Relaxed surfaces of CaPd4P3 (Pnma)

Miller indices refer to the conventional cell with roughly a = 11.8 Å, b = 4.0 Å, c = 11.2 Å. A slab's termination, or an adsorbate's site, needn't be the most stable one. Unless it was free, the lattice is the bulk crystal's, which may come from another functional.

A (100) slab (4 Ca, 12 P and 16 Pd atoms), relaxed in r2SCAN with the first 14 atoms held:
32
Lattice="3.9387 0 0 0 11.3992 0 0 0 27.407" pbc="T T F"
Ca 0.985 4.875 11.733
Pd 0.985 8.327 11.704
P 2.954 2.613 12.008
P 0.985 10.564 12.148
P 2.954 6.998 12.542
Pd 2.954 0.337 12.8
Pd 0.985 2.416 13.642
Pd 2.954 8.983 13.765
Pd 0.985 11.063 14.607
P 0.985 4.401 14.865
P 2.954 0.835 15.259
P 0.985 8.786 15.399
Pd 2.954 3.072 15.703
Ca 2.954 6.524 15.674
Pd 0.985 3.592 8.134
Pd 0.985 6.179 8.598
P 2.954 4.858 8.655
P 0.985 1.345 8.768
P 0.985 8.372 9.347
Pd 2.954 2.54 9.604
Ca 2.954 10.55 9.677
Pd 2.954 7.265 10.098
Pd 0.985 1.32 11.092
Pd 2.954 10.079 16.315
Pd 0.985 4.135 17.309
Ca 0.985 0.85 17.73
Pd 0.985 8.86 17.803
P 2.954 3.027 18.06
P 2.954 10.054 18.639
Pd 2.954 5.22 18.809
P 0.985 6.542 18.752
Pd 2.954 7.807 19.273

A (013) slab (16 Ca, 48 P and 64 Pd atoms), relaxed in r2SCAN with the first 50 atoms held:
128
Lattice="12.2637 0 0 0 16.4184 0 0 0 25.3045" pbc="T T F"
Ca 4.161 5.828 10.607
Ca 1.971 14.037 10.607
P 7.827 0.278 10.687
Pd 10.264 0.288 10.677
Pd 8.132 8.497 10.677
P 10.569 8.487 10.687
Pd 2.626 2.916 10.788
P 4.97 2.937 10.767
P 1.161 11.146 10.767
Pd 3.506 11.126 10.788
Pd 0.903 5.022 11.442
Pd 5.228 13.231 11.442
Pd 0.062 2.161 11.572
Pd 6.07 10.37 11.572
P 10.709 4.676 11.801
P 7.687 12.885 11.801
P 1.555 7.253 11.966
P 4.577 15.462 11.966
Pd 6.193 1.558 12.196
Pd 12.202 9.768 12.196
Pd 11.36 6.907 12.325
Pd 7.035 15.116 12.325
Pd 8.758 0.803 12.979
P 11.102 0.782 13
P 7.293 8.991 13
Pd 9.638 9.012 12.979
P 1.695 3.441 13.081
Pd 4.132 3.431 13.091
Pd 2 11.641 13.091
P 4.437 11.65 13.081
Ca 8.103 6.1 13.161
Ca 10.293 14.31 13.161
Ca 1.971 0.453 13.341
Ca 4.161 8.662 13.341
P 7.827 3.112 13.421
Pd 10.264 3.122 13.411
Pd 8.132 11.332 13.411
P 10.569 11.322 13.421
Pd 2.626 5.751 13.523
P 4.97 5.771 13.502
P 1.161 13.981 13.502
Pd 3.506 13.96 13.523
Pd 0.903 7.856 14.177
Pd 5.228 16.066 14.177
Pd 0.062 4.995 14.306
Pd 6.07 13.205 14.306
P 10.709 7.51 14.536
P 7.687 15.719 14.536
P 4.577 1.878 14.701
P 1.555 10.087 14.701
P 6.98 2.779 7.568
P 4.819 6.24 7.564
P 11.415 10.988 7.568
P 1.313 14.449 7.564
Pd 9.215 3.267 7.797
Pd 9.18 11.476 7.797
Ca 7.936 0.146 7.856
Ca 10.46 8.355 7.856
Ca 4.227 2.983 7.964
Pd 2.518 5.981 8.031
P 1.364 8.18 8.043
Ca 1.905 11.192 7.964
Pd 3.614 14.19 8.031
P 4.768 16.389 8.043
Pd 2.465 0.153 8.086
Pd 6.894 5.091 8.083
P 9.295 5.532 8.111
Pd 3.666 8.362 8.086
Pd 11.502 13.3 8.083
P 9.101 13.741 8.111
Pd 0.754 2.23 8.703
Pd 5.378 10.439 8.703
P 10.702 1.817 8.85
P 7.694 10.026 8.85
Pd 6.128 7.649 8.992
Pd 0.004 15.858 8.992
P 1.43 4.4 9.179
P 4.701 12.609 9.179
Pd 11.226 4.103 9.476
Pd 0.267 6.824 9.529
Pd 7.169 12.312 9.476
Pd 5.864 15.033 9.529
P 7.391 6.161 10.227
P 11.005 14.37 10.227
P 1.649 0.708 10.259
Pd 9.755 6.245 10.261
P 4.483 8.918 10.259
Pd 8.641 14.454 10.261
Pd 4.071 0.636 10.41
Pd 2.06 8.845 10.41
Ca 8.075 3.22 10.461
Ca 10.321 11.429 10.461
Pd 6.984 1.603 14.948
Pd 6.23 4.414 14.893
Pd 11.411 9.812 14.948
Pd 12.165 12.623 14.893
P 11.103 3.606 15.7
P 7.292 11.816 15.7
Pd 10.058 5.777 15.814
Pd 3.876 5.98 15.845
Pd 8.337 13.986 15.814
Pd 2.256 14.189 15.845
Ca 10.425 0.672 15.88
Pd 8.807 3.378 15.863
P 1.569 6.324 15.904
Ca 7.971 8.882 15.88
Pd 9.589 11.587 15.863
P 4.563 14.534 15.904
Ca 1.964 3.265 16.05
Ca 4.168 11.475 16.05
Pd 3.386 0.325 16.108
Pd 2.746 8.534 16.108
P 1.085 0.42 16.261
P 7.818 5.735 16.29
P 5.047 8.629 16.261
P 10.578 13.945 16.29
Pd 12.083 7.865 16.7
Pd 6.313 16.074 16.7
Pd 5.073 2.355 16.924
Pd 1.059 10.564 16.924
Pd 6.01 6.736 17.219
Pd 0.122 14.945 17.219
P 7.411 1.839 17.283
P 10.985 10.048 17.283
P 4.759 4.605 17.45
P 1.373 12.814 17.45
Pd 6.971 4.112 17.75
Pd 11.424 12.321 17.75

A (410) slab (20 Ca, 60 P and 80 Pd atoms), relaxed in r2SCAN:
160
Lattice="11.3992 0 0 0 19.9654 0 0 0 26.1631" pbc="T T F"
P 5.174 9.538 7.265
P 0.526 19.52 7.265
P 3.104 4.14 7.745
P 2.596 14.122 7.745
Pd 4.144 2.056 8.048
Pd 5.378 4.605 8.032
Pd 1.556 12.039 8.048
Pd 0.322 14.588 8.032
P 10.061 4.348 8.13
Pd 3.217 6.419 8.074
P 7.038 14.33 8.13
Pd 2.483 16.402 8.074
P 1.351 7.811 8.25
Ca 10.419 9.65 8.232
P 4.348 17.793 8.25
Ca 6.68 19.633 8.232
Pd 5.841 7.541 8.291
Pd 3.155 9.366 8.275
Pd 11.258 17.524 8.291
Pd 2.544 19.348 8.275
Pd 7.177 9.884 8.36
Pd 9.921 19.866 8.36
Ca 0.751 2.462 8.542
Ca 4.948 12.445 8.542
Pd 8.724 2.546 8.576
P 6.391 2.579 8.612
Pd 8.375 12.528 8.576
P 10.707 12.562 8.612
Pd 8.173 5.312 8.936
P 8.113 7.751 8.929
Pd 8.926 15.294 8.936
P 8.986 17.734 8.929
P 4.846 6.067 9.846
P 0.854 16.05 9.846
P 3.045 0.996 9.86
P 2.655 10.979 9.86
Pd 3.247 3.658 10.144
Pd 2.453 13.64 10.144
P 9.949 1.356 10.171
P 7.15 11.339 10.171
Ca 10.647 6.419 10.332
Ca 6.451 16.402 10.332
Pd 1.365 8.849 10.354
Pd 4.335 18.832 10.354
Pd 5.324 1.513 10.53
Pd 0.376 11.495 10.53
Pd 6.072 4.16 10.667
Pd 11.027 14.143 10.667
Pd 2.72 6.373 10.79
Pd 8.359 9.214 10.846
Pd 2.98 16.356 10.79
Pd 8.739 19.196 10.846
Pd 6.915 6.81 10.869
Ca 4.95 9.4 10.933
Pd 10.184 16.793 10.869
Ca 0.75 19.382 10.933
P 1.263 4.356 11.066
P 4.437 14.338 11.066
P 10.605 9.544 11.223
P 6.493 19.526 11.223
Pd 8.078 1.983 11.407
P 8.297 4.681 11.354
Pd 9.02 11.965 11.407
P 8.802 14.664 11.354
Pd 3.27 0.478 12.442
P 4.786 3.011 12.389
P 2.638 8.031 12.427
Pd 2.43 10.46 12.442
P 0.914 12.994 12.389
P 3.062 18.014 12.427
P 6.971 8.273 12.726
P 10.128 18.256 12.726
Ca 10.512 3.326 12.85
Ca 6.587 13.309 12.85
Pd 2.572 3.313 12.914
Pd 1.188 5.75 12.936
Pd 0.314 8.4 12.949
Pd 3.128 13.296 12.914
Pd 4.512 15.733 12.936
Pd 5.386 18.382 12.949
Pd 6.014 1.108 13.214
Pd 6.887 3.758 13.227
Pd 8.271 6.195 13.249
Pd 11.085 11.091 13.214
Pd 10.211 13.74 13.227
Pd 8.828 16.178 13.249
Ca 4.813 6.182 13.313
Ca 0.887 16.165 13.313
P 1.271 1.235 13.437
P 4.429 11.217 13.437
P 8.337 1.477 13.736
Pd 8.969 9.031 13.721
P 8.761 11.459 13.736
Pd 8.129 19.013 13.721
P 10.486 6.497 13.774
P 6.613 16.479 13.774
P 2.598 4.827 14.809
Pd 2.379 7.525 14.756
P 3.102 14.809 14.809
Pd 3.321 17.508 14.756
P 0.794 9.947 14.94
P 4.906 19.93 14.94
P 6.963 5.153 15.098
P 10.136 15.135 15.098
Ca 10.649 0.109 15.23
Ca 6.45 10.091 15.23
Pd 2.66 0.294 15.317
Pd 1.216 2.698 15.294
Pd 3.04 10.277 15.317
Pd 4.484 12.681 15.294
Pd 8.419 3.135 15.374
Pd 8.68 13.117 15.374
Pd 0.372 5.348 15.496
Pd 5.327 15.33 15.496
Pd 11.023 7.995 15.633
Pd 6.075 17.978 15.633
Pd 7.065 0.659 15.809
Ca 4.948 3.089 15.832
Pd 10.034 10.642 15.809
Ca 0.752 13.071 15.832
Pd 8.946 5.85 16.019
P 4.249 8.152 15.992
Pd 8.152 15.833 16.019
P 1.45 18.134 15.992
P 10.545 3.441 16.317
P 8.745 8.512 16.303
P 6.554 13.423 16.317
P 8.354 18.495 16.303
P 2.413 1.757 17.234
Pd 2.473 4.196 17.227
P 3.286 11.74 17.234
Pd 3.226 14.179 17.227
P 0.692 6.929 17.551
Pd 3.024 6.963 17.587
Ca 6.451 7.046 17.621
Pd 2.675 16.945 17.587
P 5.008 16.912 17.551
Ca 10.648 17.028 17.621
Pd 4.222 9.607 17.803
Pd 1.478 19.59 17.803
Pd 8.855 0.142 17.888
P 7.051 1.698 17.913
Pd 0.141 1.967 17.873
Ca 0.98 9.841 17.932
Pd 8.244 10.125 17.888
P 10.048 11.68 17.913
Pd 5.558 11.95 17.873
Ca 4.72 19.824 17.932
P 4.361 5.16 18.033
P 1.339 15.143 18.033
Pd 8.916 3.089 18.089
Pd 11.077 4.903 18.131
Pd 9.843 7.452 18.115
Pd 8.182 13.072 18.089
Pd 6.022 14.885 18.131
Pd 7.255 17.435 18.115
P 8.803 5.368 18.418
P 8.296 15.351 18.418
P 6.225 9.953 18.898
P 10.873 19.936 18.898
